Relaxed crystal structures

K2CO3 (C2/c), relaxed in HSE06:
{"group": "C2/c", "cell": {"a": 5.628, "b": 10.012, "c": 6.932, "beta": 99.5}, "sites": [["K", "4a", 0, 0, 0], ["K", "4e", 0, 0.3354, 0.75], ["C", "4e", 0, 0.3312, 0.25], ["O", "4e", 0, 0.2028, 0.25], ["O", "8f", 0.1751, 0.3951, 0.1946]]}

Tl2CO3 (C2/m), relaxed in HSE06:
{"group": "C2/m", "cell": {"a": 14.693, "b": 5.436, "c": 7.839, "beta": 126.91}, "sites": [["Tl", "4i", 0.1365, 0, -0.0163], ["Tl", "4i", 0.6107, 0, 0.4115], ["C", "4i", 0.8136, 0, 0.3407], ["O", "4i", 0.8141, 0, 0.5035], ["O", "8j", 0.3147, 0.2957, 0.258]]}

Li2TiO3 (C2/m), relaxed in HSE06:
{"group": "C2/m", "cell": {"a": 5.053, "b": 8.718, "c": 5.075, "beta": 109.83}, "sites": [["Ti", "4g", 0, 0.1677, 0], ["Li", "2b", 0, 0.5, 0], ["Li", "2c", 0, 0, 0.5], ["Li", "4h", 0, 0.6596, 0.5], ["O", "4i", 0.2189, 0, 0.2305], ["O", "8j", 0.255, 0.3213, 0.2252]]}

Na2TiO3 (C2/m), relaxed in HSE06:
{"group": "C2/m", "cell": {"a": 5.303, "b": 9.179, "c": 5.686, "beta": 108.77}, "sites": [["Ti", "4g", 0, 0.1679, 0], ["Na", "2b", 0, 0.5, 0], ["Na", "2c", 0, 0, 0.5], ["Na", "4h", 0, 0.6581, 0.5], ["O", "4i", 0.1903, 0, 0.2033], ["O", "8j", 0.2581, 0.3102, 0.2011]]}

Li2TiO3 (Imm2), relaxed in HSE06:
{"group": "Imm2", "cell": {"a": 2.903, "b": 8.908, "c": 3.983}, "sites": [["Ti", "2a", 0, 0, 0.05], ["O", "2a", 0, 0, 0.5082], ["O", "4d", 0.5, 0.1471, 0.018], ["Li", "4d", 0, 0.3287, 0.0239]]}

Na2TiO3 (Imm2), relaxed in HSE06:
{"group": "Imm2", "cell": {"a": 2.925, "b": 9.643, "c": 5.079}, "sites": [["Ti", "2a", 0, 0, 0.1], ["O", "2a", 0, 0, 0.4392], ["O", "4d", 0.5, 0.1322, 0.0242], ["Na", "4d", 0, 0.3275, 0.0601]]}

Li2TiO3 (Pmmn), relaxed in HSE06:
{"group": "Pmmn", "origin": 1, "cell": {"a": 2.901, "b": 8.898, "c": 3.993}, "sites": [["Ti", "2a", 0, 0, 0.2825], ["O", "2a", 0, 0, 0.7381], ["O", "4e", 0, 0.3528, 0.7518], ["Li", "4e", 0, 0.3285, 0.2442]]}
